Relaxed point defects in BaSn3O4 (P-62c)

Each is one defect in a periodic cell, named by the atoms that it adds and removes. Nearby atoms may have rearranged, and its site needn't be the most stable one. Unless it was free, the lattice is the bulk crystal's, which may come from another functional.

One interstitial H atom (Ba6HO24Sn18, charge +1), loosely relaxed in r2SCAN:
49
Lattice="7.7079 0 -6.0686 -3.8539 6.6752 -6.0686 3.8539 6.6752 6.0686" pbc="T T T"
Sn 1.912 5.437 -7.587
Sn 5.881 5.595 -7.576
Sn 3.769 8.986 -7.59
O 6.227 2.55 -6.057
O 2.376 4.099 -6.081
O -0.962 6.675 -6.068
H 0.025 6.683 -6.066
O 6.793 6.672 -6.061
O 2.391 9.257 -6.066
O 6.275 10.801 -6.077
Sn 3.769 4.39 -4.58
O 0.001 8.904 -4.591
Sn 7.658 11.043 -4.552
Ba 3.91 11.136 -4.598
Sn 5.736 1.224 -4.542
O 3.85 2.238 -4.519
Ba -0.016 4.329 -4.476
Ba 7.681 4.475 -4.55
Sn 5.891 7.768 -4.542
Sn 1.923 7.944 -4.544
O 7.721 8.899 -4.545
Sn -1.838 7.868 -4.42
O 6.23 2.562 -3.033
O 2.384 4.172 -3.042
O -0.911 6.687 -3.033
O 6.797 6.675 -3.034
O 2.388 9.27 -3.031
O 6.254 10.813 -3.036
Sn 2.02 12.165 -1.654
Ba 3.845 2.362 -1.583
Sn -0.078 2.279 -1.479
O -0.016 4.438 -1.531
O 7.721 4.448 -1.511
Sn 9.62 5.429 -1.542
Sn 1.862 5.485 -1.514
Sn 5.901 5.591 -1.513
Ba 0.03 8.882 -1.465
Ba 7.725 8.887 -1.525
Sn 3.789 8.97 -1.515
O 3.852 11.125 -1.489
O 2.379 4.15 -0.011
O 6.815 6.678 0.001
O 2.401 9.191 0.01
Sn 3.762 4.386 1.515
Sn 5.897 7.759 1.506
Sn 1.89 7.853 1.52
O 2.38 4.054 3.029
O 6.807 6.657 3.025
O 2.404 9.167 3.045

One interstitial H atom (Ba6HO24Sn18, charge -1), relaxed in r2SCAN:
49
Lattice="7.7079 0 -6.0686 -3.8539 6.6752 -6.0686 3.8539 6.6752 6.0686" pbc="T T T"
H 3.994 6.664 -10.365
Sn 1.931 5.489 -7.596
Sn 5.858 5.586 -7.606
Sn 3.81 8.959 -7.62
O 2.391 4.152 -6.083
O 6.789 6.633 -6.081
O 2.452 9.237 -6.085
O 6.265 2.464 -6.043
O -1.06 6.694 -6.019
O 6.335 10.89 -6.046
Ba 7.748 4.417 -4.555
Ba -0.04 4.488 -4.556
Sn 5.917 7.734 -4.553
Sn 1.919 7.94 -4.555
O 0.094 8.959 -4.557
Ba 3.929 11.154 -4.556
Sn 5.717 1.121 -4.534
O 3.81 2.253 -4.549
Sn 3.769 4.362 -4.544
Sn -1.984 7.827 -4.515
O 7.712 8.827 -4.548
Sn 7.771 11.069 -4.536
O 6.251 2.487 -3.044
O 2.373 4.144 -3.025
O 6.804 6.629 -3.037
O -0.997 6.713 -3.041
O 2.441 9.262 -3.039
O 6.317 10.856 -3.038
Ba 3.835 2.218 -1.471
Sn -0.064 2.28 -1.506
O -0.018 4.439 -1.532
O 7.754 4.44 -1.517
Sn 1.864 5.481 -1.529
Sn 5.915 5.548 -1.514
Sn 9.64 5.499 -1.503
Ba 0.004 8.918 -1.538
Ba 7.73 8.892 -1.519
Sn 3.817 9.012 -1.52
O 3.869 11.16 -1.493
Sn 2.008 12.264 -1.51
O 2.412 4.192 -0.014
O 6.786 6.669 -0.007
O 2.414 9.19 -0.015
Sn 3.824 4.402 1.504
Sn 5.879 7.761 1.515
Sn 1.904 7.861 1.498
O 2.453 4.194 3.05
O 2.407 9.161 3.039
O 6.769 6.701 3.064

One interstitial H atom (Ba6HO24Sn18, atomic moments summing to 0.4 μB), loosely relaxed in r2SCAN:
49
Lattice="7.7079 0 -6.0686 -3.8539 6.6752 -6.0686 3.8539 6.6752 6.0686" pbc="T T T"
Sn 5.866 5.571 -7.584
Sn 3.789 8.958 -7.592
Sn 1.93 5.52 -7.549
O 6.244 2.541 -6.06
O 2.41 4.143 -6.069
O -1.011 6.687 -6.076
O 6.767 6.665 -6.066
O 2.408 9.203 -6.07
O 6.279 10.825 -6.071
H 0.015 6.678 -6.048
Sn 3.798 4.406 -4.562
Ba 7.684 4.47 -4.557
Sn 1.922 7.848 -4.572
Sn 5.867 7.779 -4.556
O -0.007 8.894 -4.556
Ba 3.903 11.108 -4.588
Sn 5.746 1.215 -4.542
O 3.858 2.24 -4.517
Ba 0.022 4.37 -4.511
O 7.716 8.901 -4.545
Sn 7.641 11.054 -4.517
Sn -1.853 7.85 -4.429
O 6.248 2.564 -3.04
O 2.409 4.156 -3.03
O -0.925 6.67 -3.032
O 6.784 6.682 -3.044
O 2.349 9.274 -3.049
O 6.228 10.815 -3.019
Sn 2.012 12.166 -1.652
Ba 3.881 2.313 -1.557
Sn 3.765 8.987 -1.554
Sn -0.072 2.284 -1.496
O 0.001 4.438 -1.533
O 7.714 4.451 -1.51
Sn 9.612 5.449 -1.53
Sn 1.883 5.479 -1.511
Sn 5.9 5.595 -1.521
Ba 0.018 8.885 -1.476
Ba 7.706 8.914 -1.523
O 3.857 11.133 -1.496
O 2.391 4.129 -0.011
O 6.808 6.687 -0.007
O 2.401 9.2 0.005
Sn 3.774 4.356 1.525
Sn 5.907 7.765 1.511
Sn 1.888 7.87 1.517
O 2.381 4.083 3.037
O 6.811 6.652 3.014
O 2.397 9.19 3.041

One interstitial Cu atom (Ba6CuO24Sn18, charge +3, atomic moments summing to 1.6 μB), loosely relaxed in r2SCAN:
49
Lattice="7.7079 0 -6.0686 -3.8539 6.6752 -6.0686 3.8539 6.6752 6.0686" pbc="T T T"
Cu 3.861 6.687 -12.122
Sn 1.906 5.487 -7.583
Sn 5.89 5.553 -7.57
Sn 3.832 8.999 -7.579
O 6.132 2.757 -6.068
O 2.42 4.162 -6.074
O -0.663 6.647 -6.074
O 6.773 6.676 -6.075
O 2.427 9.197 -6.069
O 6.148 10.598 -6.073
Sn 5.786 1.368 -4.594
Sn -1.7 7.645 -4.624
Sn 1.931 7.863 -4.554
Sn 7.528 11 -4.614
O 3.882 2.226 -4.497
Ba 0.112 4.38 -4.516
Sn 3.811 4.408 -4.544
Ba 7.728 4.57 -4.513
Sn 5.879 7.771 -4.548
O -0.028 8.883 -4.518
O 7.747 8.93 -4.514
Ba 3.777 11.087 -4.518
O 6.312 2.577 -3.054
O -0.936 6.619 -3.062
O 6.24 10.855 -3.065
O 2.437 4.123 -3.012
O 6.824 6.718 -3.017
O 2.367 9.198 -3.024
Ba 3.956 2.287 -1.538
O 0.048 4.432 -1.519
O 7.732 4.511 -1.51
Sn 1.951 5.439 -1.492
Sn 5.914 5.655 -1.494
Ba 0.028 8.792 -1.547
Sn 3.76 8.948 -1.51
Ba 7.638 8.957 -1.545
O 3.857 11.109 -1.548
Sn 2.156 12.316 -1.466
Sn -0.176 2.356 -1.434
Sn 9.647 5.336 -1.441
O 2.399 4.087 0.017
O 6.846 6.701 0.03
O 2.383 9.256 0.018
Sn 3.783 4.358 1.524
Sn 5.915 7.776 1.531
Sn 1.923 7.896 1.507
O 2.407 4.147 3.06
O 6.804 6.691 3.06
O 2.427 9.185 3.056

One interstitial Cu atom (Ba6CuO24Sn18, charge -1), relaxed in r2SCAN:
49
Lattice="7.7079 0 -6.0686 -3.8539 6.6752 -6.0686 3.8539 6.6752 6.0686" pbc="T T T"
Sn 1.896 5.555 -7.611
Sn 5.854 5.627 -7.618
Sn 3.822 9.019 -7.614
O 6.237 2.541 -6.11
O 2.405 4.254 -6.079
O 6.727 6.704 -6.08
O -0.943 6.758 -6.107
O 2.433 9.235 -6.092
O 6.283 10.873 -6.109
Sn 5.737 1.243 -4.577
O 3.842 2.242 -4.576
Ba -0.012 4.504 -4.611
Ba 7.718 4.488 -4.619
Sn -1.818 7.834 -4.572
Sn 1.911 7.952 -4.55
O 7.735 8.948 -4.565
O -0.013 8.976 -4.551
Sn 7.647 11.088 -4.566
Ba 3.864 11.199 -4.614
Sn 3.775 4.424 -4.532
Sn 5.871 7.801 -4.539
O 6.274 2.576 -3.071
O 2.314 4.076 -3.064
O -0.931 6.718 -3.061
O 6.907 6.69 -3.086
O 2.353 9.4 -3.088
O 6.234 10.885 -3.06
Cu 3.83 6.731 -3.032
Sn -0.083 2.34 -1.574
Sn 1.881 5.5 -1.57
Sn 9.617 5.523 -1.563
Sn 5.886 5.622 -1.594
Sn 3.79 9.057 -1.591
Sn 2.02 12.335 -1.564
Ba 3.883 2.264 -1.533
O -0.051 4.47 -1.541
O 7.757 4.484 -1.524
Ba -0.017 8.942 -1.532
Ba 7.703 8.963 -1.534
O 3.848 11.244 -1.523
O 2.422 4.174 -0.065
O 6.752 6.737 -0.07
O 2.382 9.225 -0.074
Sn 3.802 4.433 1.473
Sn 5.861 7.817 1.467
Sn 1.899 7.914 1.467
O 2.402 4.2 2.99
O 6.773 6.728 2.978
O 2.387 9.268 2.973

One interstitial Cu atom (Ba6CuO24Sn18, charge +2, atomic moments summing to 0.8 μB), relaxed in r2SCAN:
49
Lattice="7.7079 0 -6.0686 -3.8539 6.6752 -6.0686 3.8539 6.6752 6.0686" pbc="T T T"
Sn 1.887 5.485 -7.591
Sn 5.887 5.566 -7.606
Sn 3.816 8.971 -7.599
O 6.138 2.715 -6.085
O 2.397 4.147 -6.091
O -0.668 6.68 -6.065
O 6.765 6.663 -6.083
O 2.414 9.194 -6.084
O 6.105 10.616 -6.097
Sn 5.771 1.324 -4.61
Sn 3.797 4.4 -4.568
Sn -1.714 7.704 -4.591
Sn 5.858 7.755 -4.563
Sn 1.927 7.866 -4.562
Sn 7.481 11.002 -4.634
O 3.868 2.221 -4.525
Ba 0.087 4.403 -4.522
Ba 7.704 4.525 -4.533
O 0.012 8.901 -4.529
O 7.713 8.927 -4.53
Ba 3.758 11.088 -4.537
O 6.286 2.543 -3.066
O -0.89 6.631 -3.058
O 6.206 10.836 -3.069
O 2.426 4.134 -3.029
O 6.793 6.702 -3.036
O 2.368 9.205 -3.029
Sn -0.172 2.334 -1.478
Ba 3.942 2.294 -1.541
O 0.025 4.428 -1.541
O 7.691 4.461 -1.547
Sn 1.924 5.443 -1.505
Sn 9.589 5.36 -1.5
Sn 5.894 5.626 -1.511
Ba 0.007 8.814 -1.55
Ba 7.643 8.931 -1.55
Sn 3.742 8.958 -1.506
O 3.83 11.116 -1.533
Sn 2.149 12.357 -1.448
O 2.387 4.092 0.005
O 6.825 6.681 0.019
O 2.356 9.255 0.012
Cu 0.014 13.334 0.006
Sn 3.763 4.357 1.527
Sn 5.906 7.769 1.521
Sn 1.896 7.897 1.505
O 2.382 4.096 3.039
O 2.384 9.204 3.036
O 6.802 6.686 3.052

One interstitial Cu atom (Ba12CuO48Sn36, charge +1), relaxed in r2SCAN:
97
Lattice="-11.5618 -6.6752 0 0 -13.3504 0 -7.7079 0 12.1372" pbc="T T T"
O -9.197 -15.932 0.001
O -4.726 -13.347 0.001
O -9.199 -10.763 0
O -1.558 -10.644 -0.001
O -5.32 -9.212 0
Cu -11.549 -6.674 0.002
O -0.922 -6.674 -0.001
Sn -7.799 -15.66 1.515
Ba -11.556 -15.511 1.536
Sn -5.657 -12.27 1.515
Sn -9.658 -12.11 1.516
Sn -1.946 -12.04 1.483
O -11.559 -11.121 1.528
O -3.848 -11.123 1.53
Sn -11.721 -9.016 1.481
Sn -3.923 -8.96 1.52
Ba -7.656 -8.927 1.536
Sn -9.446 -5.638 1.479
Sn -1.835 -5.586 1.517
Sn -5.793 -5.47 1.52
O -7.703 -4.451 1.528
Ba -3.908 -2.245 1.535
O -13.013 -17.459 3.024
O -9.184 -15.901 3.034
O -4.758 -13.352 3.032
O -12.476 -13.339 3.035
O -9.181 -10.791 3.037
O -13.056 -9.215 3.023
O -5.315 -9.224 3.039
O -8.611 -6.698 3.02
O -5.331 -4.131 3.04
Sn -11.617 -17.703 4.549
Sn -13.539 -7.883 4.549
Sn -9.524 -7.779 4.547
O -11.555 -15.566 4.554
Sn -9.657 -14.567 4.56
Sn -13.378 -14.431 4.557
Sn -5.678 -14.425 4.558
Ba -11.564 -11.121 4.551
Ba -3.844 -11.119 4.551
Sn -7.786 -11.047 4.56
O -7.705 -8.905 4.555
Sn -5.81 -7.896 4.56
Ba -7.702 -4.454 4.551
Sn -3.931 -4.364 4.56
O -3.864 -2.218 4.555
O -13.018 -17.475 6.056
O -9.172 -15.9 6.075
O -12.466 -13.346 6.071
O -4.769 -13.339 6.074
O -9.182 -10.807 6.075
O -13.042 -9.213 6.057
O -5.328 -9.231 6.073
O -8.625 -6.684 6.057
O -5.329 -4.119 6.072
O -15.399 -17.795 7.579
Sn -15.489 -15.652 7.582
Ba -11.559 -15.568 7.584
Sn -13.381 -12.258 7.58
Sn -5.664 -12.235 7.583
Sn -9.686 -12.134 7.585
O -11.567 -11.115 7.579
Sn -11.646 -8.97 7.575
Ba -15.417 -8.892 7.584
Ba -7.707 -8.896 7.585
Sn -9.529 -5.595 7.573
Sn -13.504 -5.452 7.575
Sn -5.808 -5.456 7.582
O -7.708 -4.459 7.579
Sn -7.769 -2.32 7.584
O -13.017 -17.475 9.097
O -16.88 -15.912 9.107
O -12.46 -13.336 9.103
O -16.904 -10.795 9.108
O -9.201 -10.806 9.114
O -13.04 -9.211 9.097
O -16.321 -6.651 9.109
O -8.626 -6.686 9.094
O -9.162 -2.561 9.113
Ba -15.357 -17.768 10.599
O -11.561 -15.569 10.604
Sn -17.367 -14.586 10.62
Sn -13.366 -14.416 10.618
Ba -11.609 -11.09 10.6
Sn -15.512 -11.036 10.621
O -15.418 -8.897 10.602
O -7.707 -8.9 10.603
Sn -13.509 -7.876 10.618
Sn -9.545 -7.758 10.617
Ba -7.706 -4.507 10.6
Sn -11.623 -4.38 10.617
Sn -9.658 -14.653 10.653
Sn -7.863 -11.004 10.654
Sn -17.16 -7.706 10.651
O -16.141 -6.675 12.135
O -13.022 -4.136 12.135
O -9.271 -2.701 12.136

One interstitial Cu atom (Ba12CuO48Sn36, atomic moments summing to 0.6 μB), relaxed in r2SCAN:
97
Lattice="-11.5618 -6.6752 0 0 -13.3504 0 -7.7079 0 12.1372" pbc="T T T"
O -5.34 -9.204 0.019
O -0.927 -6.699 0.015
O -5.302 -4.128 0.017
Ba -11.541 -15.602 1.51
Sn -7.785 -15.646 1.512
Sn -5.684 -12.263 1.513
Sn -9.665 -12.141 1.517
Sn -1.956 -12.133 1.517
O -11.552 -11.12 1.512
O -3.854 -11.142 1.513
Sn -11.644 -8.98 1.516
Ba -7.745 -8.909 1.513
Sn -9.531 -5.592 1.515
Sn -1.789 -5.615 1.546
O -7.725 -4.442 1.513
Ba -3.847 -2.187 1.513
Sn -3.968 -9.001 1.551
Sn -5.813 -5.411 1.552
O -13.035 -17.479 3.038
O -9.174 -15.886 3.036
O -12.34 -13.36 3.029
O -4.779 -13.35 3.033
O -9.182 -10.813 3.037
O -5.398 -9.339 3.035
O -13.038 -9.228 3.037
O -8.619 -6.676 3.034
O -5.395 -4.003 3.036
Cu -3.859 -6.67 3.057
Sn -13.347 -14.422 4.519
Sn -5.82 -7.935 4.525
Sn -3.969 -4.345 4.526
Sn -11.638 -17.727 4.555
O -11.55 -15.589 4.56
Sn -9.664 -14.562 4.557
Sn -5.686 -14.435 4.554
Ba -3.845 -11.153 4.558
Ba -11.545 -11.104 4.557
Sn -7.785 -11.056 4.556
O -7.73 -8.91 4.558
Sn -13.516 -7.892 4.554
Sn -9.535 -7.758 4.552
Ba -7.74 -4.443 4.557
O -3.854 -2.205 4.561
O -13.024 -17.494 6.077
O -9.181 -15.903 6.074
O -12.49 -13.335 6.052
O -4.771 -13.347 6.073
O -9.186 -10.807 6.073
O -13.031 -9.212 6.076
O -5.31 -9.226 6.055
O -8.635 -6.678 6.074
O -5.34 -4.147 6.055
O -15.405 -17.799 7.589
Sn -15.483 -15.658 7.58
Ba -11.569 -15.572 7.581
Sn -13.39 -12.251 7.577
Sn -5.667 -12.252 7.591
Sn -9.681 -12.133 7.592
O -11.57 -11.12 7.586
Sn -11.64 -8.978 7.597
Ba -15.42 -8.901 7.581
Ba -7.709 -8.898 7.58
Sn -9.535 -5.593 7.596
Sn -13.516 -5.462 7.6
Sn -5.825 -5.47 7.581
O -7.714 -4.461 7.588
Sn -7.784 -2.317 7.591
O -13.024 -17.483 9.117
O -16.883 -15.902 9.093
O -12.483 -13.347 9.089
O -16.894 -10.81 9.094
O -9.19 -10.801 9.106
O -13.039 -9.215 9.113
O -16.324 -6.674 9.103
O -8.628 -6.687 9.11
O -9.183 -2.555 9.104
Ba -15.406 -17.8 10.626
O -11.56 -15.57 10.617
Sn -17.381 -14.575 10.61
Sn -9.667 -14.565 10.613
Sn -13.381 -14.437 10.609
Ba -11.569 -11.119 10.625
Sn -7.784 -11.05 10.613
Sn -15.497 -11.042 10.612
O -15.424 -8.899 10.619
O -7.713 -8.909 10.616
Sn -13.535 -7.885 10.63
Sn -17.242 -7.762 10.612
Sn -9.534 -7.779 10.626
Ba -7.713 -4.458 10.625
Sn -11.62 -4.362 10.632
O -16.89 -15.904 12.128
O -12.479 -13.349 12.128
O -16.892 -10.808 12.13
O -9.176 -10.813 12.133
O -16.341 -6.677 12.133
O -9.178 -2.54 12.132

One interstitial Al atom (AlBa6O24Sn18, charge +3), loosely relaxed in r2SCAN:
49
Lattice="7.7079 0 -6.0686 -3.8539 6.6752 -6.0686 3.8539 6.6752 6.0686" pbc="T T T"
Sn 3.562 5.751 -10.546
Sn 5.861 5.476 -7.715
Sn 1.772 5.51 -7.553
Sn 3.749 8.962 -7.554
O 6.173 2.555 -6.103
O 2.358 4.18 -6.114
O 6.675 6.451 -6.096
O -0.818 6.717 -6.06
O 2.341 9.186 -6.072
O 6.383 10.98 -5.901
O 3.815 2.32 -4.574
Ba 7.76 4.362 -4.605
Sn 3.701 4.488 -4.578
Sn 5.681 7.293 -4.566
Sn -1.73 7.838 -4.557
Sn 1.86 7.864 -4.564
O 7.63 8.604 -4.583
Al 6.472 9.841 -4.589
Sn 5.638 1.389 -4.54
Ba -0.047 4.415 -4.547
O 0.028 8.964 -4.504
Ba 3.47 11.212 -4.502
O 6.261 10.905 -3.223
O 2.381 4.192 -3.06
O -0.905 6.678 -3.051
O 6.215 2.603 -3.025
O 6.721 6.456 -3.046
O 2.372 9.168 -3.033
Sn -0.121 2.251 -1.561
O -0.02 4.378 -1.601
Ba 0.065 8.848 -1.553
O 3.809 11.142 -1.578
Ba 3.809 2.321 -1.495
Sn 1.829 5.471 -1.517
Sn 9.5 5.481 -1.547
Ba 7.684 8.87 -1.53
Sn 3.761 8.973 -1.519
Sn 2.014 12.369 -1.469
Sn 5.841 5.518 -1.437
O 7.706 4.412 -1.334
O 2.37 4.15 0.008
O 6.733 6.734 0.013
O 2.371 9.188 -0.001
Sn 1.95 7.823 1.493
Sn 5.821 7.839 1.523
Sn 3.717 4.432 1.553
O 6.751 6.76 3.037
O 2.315 9.16 3.022
O 2.356 4.119 3.103

One interstitial Al atom (AlBa6O24Sn18, charge +1), loosely relaxed in r2SCAN:
49
Lattice="7.7079 0 -6.0686 -3.8539 6.6752 -6.0686 3.8539 6.6752 6.0686" pbc="T T T"
Sn 3.891 7.606 -8.561
Sn 1.819 5.528 -7.49
Sn 6.026 5.515 -7.506
Al 4.2 9.657 -6.874
O 6.211 2.508 -6.104
O 5.701 10.502 -6.119
O 2.375 4.238 -6.016
O 6.921 6.593 -5.985
O -0.88 6.751 -5.978
O 2.788 9.434 -5.849
Sn 5.552 1.125 -4.74
O 3.791 2.292 -4.618
Sn 7.327 11.021 -4.621
Ba 7.721 4.317 -4.466
Sn 3.807 4.421 -4.519
Ba 0.018 4.477 -4.47
Sn 5.876 7.665 -4.544
Sn -1.599 7.877 -4.455
Sn 2.144 7.971 -4.514
O 7.627 8.92 -4.531
O 0.212 8.958 -4.542
Ba 3.671 11.355 -4.211
O 6.251 2.274 -3.158
O 2.471 4.126 -2.973
O -0.773 6.679 -2.958
O 6.108 10.846 -2.966
O 6.803 6.751 -2.948
O 2.442 9.235 -2.908
O 7.671 4.507 -1.686
Sn -0.087 2.254 -1.519
Ba 4.044 2.287 -1.492
O 0.102 4.382 -1.482
Sn 9.58 5.484 -1.528
Sn 5.874 5.653 -1.475
Ba 0.125 8.857 -1.468
Ba 7.642 8.996 -1.528
Sn 1.968 5.433 -1.438
Sn 3.811 9.046 -1.386
O 3.777 11.22 -1.395
Sn 1.948 12.428 -1.386
O 2.455 4.105 0.083
O 6.743 6.704 0.082
O 2.379 9.234 0.087
Sn 3.836 4.429 1.58
Sn 1.846 7.919 1.593
Sn 5.825 7.873 1.562
O 2.478 4.128 3.113
O 2.349 9.28 3.072
O 6.718 6.879 3.174

One interstitial Al atom (AlBa6O24Sn18, charge +2, atomic moments summing to 0.6 μB), loosely relaxed in r2SCAN:
49
Lattice="7.7079 0 -6.0686 -3.8539 6.6752 -6.0686 3.8539 6.6752 6.0686" pbc="T T T"
Sn 3.885 7.682 -8.453
Sn 1.851 5.49 -7.513
Sn 6.034 5.513 -7.542
Al 4.198 9.744 -6.813
O 6.199 2.523 -6.106
O 5.716 10.521 -6.115
O 2.392 4.244 -6.018
O 6.882 6.585 -6.004
O -0.866 6.757 -5.981
O 2.778 9.43 -5.853
Sn 5.54 1.126 -4.767
O 3.799 2.288 -4.607
Sn 5.871 7.67 -4.554
O 7.634 8.914 -4.568
Sn 7.344 10.999 -4.629
Ba 7.695 4.337 -4.486
Sn 3.817 4.42 -4.512
Ba 0.037 4.462 -4.478
Sn 2.132 7.968 -4.506
O 0.189 8.953 -4.532
Sn -1.588 7.842 -4.441
Ba 3.645 11.373 -4.192
O 6.277 2.23 -3.159
O 2.468 4.131 -2.977
O -0.739 6.671 -2.961
O 6.784 6.753 -2.958
O 6.118 10.828 -2.982
O 2.456 9.225 -2.907
O 7.674 4.53 -1.686
Sn 9.599 5.487 -1.559
Sn -0.102 2.25 -1.522
Ba 4.015 2.304 -1.491
O 0.087 4.375 -1.484
Sn 5.856 5.668 -1.47
Ba 0.152 8.853 -1.466
Ba 7.638 8.983 -1.536
Sn 1.962 5.424 -1.431
Sn 3.832 9.039 -1.386
O 3.806 11.238 -1.396
Sn 1.954 12.43 -1.377
O 2.428 4.079 0.087
O 6.739 6.709 0.086
O 2.396 9.238 0.082
Sn 3.808 4.418 1.581
Sn 1.862 7.922 1.586
Sn 5.824 7.875 1.568
O 2.45 4.076 3.118
O 2.337 9.282 3.07
O 6.718 6.879 3.181

One interstitial B atom (BBa6O24Sn18, charge +3), loosely relaxed in r2SCAN:
49
Lattice="7.7079 0 -6.0686 -3.8539 6.6752 -6.0686 3.8539 6.6752 6.0686" pbc="T T T"
Sn 1.894 5.442 -7.792
Sn 5.888 5.505 -7.681
Sn 3.692 8.995 -7.578
O 2.518 4.191 -6.233
O 6.176 2.605 -6.113
O 6.699 6.558 -6.072
O -0.893 6.763 -6.058
O 2.281 9.236 -6.064
O 5.926 10.75 -5.766
Sn 5.738 1.222 -4.582
O 3.796 2.241 -4.614
Sn 3.888 4.351 -4.646
Ba 0.449 4.809 -4.589
Sn 5.509 7.35 -4.602
O 7.329 9.238 -4.567
B 6.342 10.267 -4.554
Ba 3.467 11.254 -4.563
Ba 7.711 4.429 -4.507
Sn -1.873 7.785 -4.536
Sn 1.836 7.963 -4.516
O -0.073 8.906 -4.452
O 5.885 10.658 -3.315
O 6.176 2.577 -3.062
O 2.546 4.23 -3.056
O 6.668 6.628 -3.072
O -0.935 6.694 -3.04
O 2.286 9.284 -2.98
O 0.025 4.425 -1.681
Ba 7.616 8.777 -1.579
Sn -0.125 2.336 -1.513
Ba 3.837 2.266 -1.509
O 7.6 4.471 -1.453
Sn 1.936 5.452 -1.458
Sn 5.762 5.564 -1.527
Ba -0.115 8.782 -1.469
Sn 3.721 9.081 -1.544
O 3.812 11.193 -1.453
Sn 9.494 5.415 -1.376
Sn 1.974 12.34 -1.421
O 6.591 6.748 -0.022
O 2.328 4.102 0.056
O 2.308 9.146 0.14
Sn 2.723 7.578 1.489
Sn 5.85 7.851 1.527
Sn 1.29 10.467 1.523
Sn 3.696 4.324 1.628
O 2.286 9.099 2.885
O 6.629 6.754 3.058
O 2.331 4.097 3.198

One interstitial B atom (BBa6O24Sn18, charge +1), loosely relaxed in r2SCAN:
49
Lattice="7.7079 0 -6.0686 -3.8539 6.6752 -6.0686 3.8539 6.6752 6.0686" pbc="T T T"
Sn 1.86 5.469 -7.569
Sn 5.871 5.612 -7.587
Sn 3.746 8.903 -7.601
O 6.18 2.49 -6.098
O 2.374 4.161 -6.051
O 6.776 6.693 -6.065
O 2.371 9.168 -6.075
O 6.314 10.795 -6.113
O -0.927 6.68 -6.043
B 5.598 9.746 -5.985
Sn 5.703 1.188 -4.552
Ba 7.631 4.35 -4.644
Ba 0.022 4.459 -4.553
Sn 1.908 7.846 -4.57
O 3.813 2.212 -4.545
Sn 3.783 4.37 -4.536
Sn 5.898 7.658 -4.457
Sn -1.832 7.776 -4.532
O -0.005 8.896 -4.494
O 7.712 8.878 -4.506
Ba 3.616 11.213 -4.429
Sn 7.818 10.983 -4.307
O 6.196 2.545 -3.06
O 2.384 4.134 -3.026
O 7.061 6.538 -2.966
O -0.916 6.651 -3.046
O 2.428 9.158 -3.038
O 6.269 10.792 -2.995
Sn 9.345 5.621 -1.798
Sn -0.137 2.298 -1.555
Ba 0.149 8.778 -1.612
Ba 3.832 2.213 -1.523
O -0.026 4.438 -1.49
Sn 1.883 5.439 -1.507
Sn 5.889 5.567 -1.518
Sn 3.815 8.978 -1.5
O 3.82 11.13 -1.53
Sn 1.973 12.277 -1.451
O 7.68 4.396 -1.411
Ba 7.642 8.892 -1.426
O 2.387 4.093 -0.023
O 6.708 6.669 0.041
O 2.374 9.202 -0.014
Sn 3.726 4.359 1.515
Sn 5.81 7.814 1.539
Sn 1.904 7.895 1.519
O 2.247 4.178 2.965
O 2.309 9.29 3.013
O 6.668 6.706 3.072

One interstitial B atom (BBa6O24Sn18, charge -1), loosely relaxed in r2SCAN:
49
Lattice="7.7079 0 -6.0686 -3.8539 6.6752 -6.0686 3.8539 6.6752 6.0686" pbc="T T T"
Sn 1.971 5.257 -7.748
Sn 5.874 5.518 -7.692
Sn 3.786 8.975 -7.622
O 6.258 2.693 -6.098
O 2.43 4.074 -6.105
O 6.606 6.642 -6.09
O -0.894 6.734 -6.103
O 2.366 9.156 -6.121
Sn 7.255 12.374 -5.281
O 5.794 9.344 -5.199
Sn 5.215 7.258 -4.678
Sn 5.811 1.334 -4.62
O 3.88 2.167 -4.585
Sn 3.811 4.302 -4.586
Ba 0.011 4.499 -4.597
Ba 7.801 4.583 -4.576
Sn -1.917 7.806 -4.6
O -0.001 8.988 -4.579
Ba 3.754 11.087 -4.596
Sn 1.802 7.869 -4.548
B 6.63 9.714 -4.162
O 7.908 9.232 -4.115
O 6.23 2.561 -3.06
O 2.431 4.15 -3.054
O -0.969 6.706 -3.081
O 6.524 6.678 -3.138
O 2.362 9.205 -3.059
O 6.03 10.226 -2.99
Sn 9.537 5.778 -1.708
Sn 1.94 5.538 -1.565
Ba 3.837 2.242 -1.485
Sn 0.051 2.347 -1.468
O 7.747 4.443 -1.502
O 0.064 4.526 -1.517
Sn 5.863 5.538 -1.536
Ba 7.769 8.807 -1.49
Sn 3.697 8.937 -1.497
O 3.881 11.095 -1.488
Sn 2.065 12.267 -1.53
Ba -0.137 8.969 -1.389
O 2.444 4.293 0.012
O 6.76 6.664 -0.043
O 2.284 9.312 -0.014
Sn 3.859 4.42 1.535
Sn 5.883 7.728 1.513
Sn 1.861 7.999 1.557
O 6.852 6.673 3.013
O 2.664 9.234 2.99
O 2.522 4.261 3.117
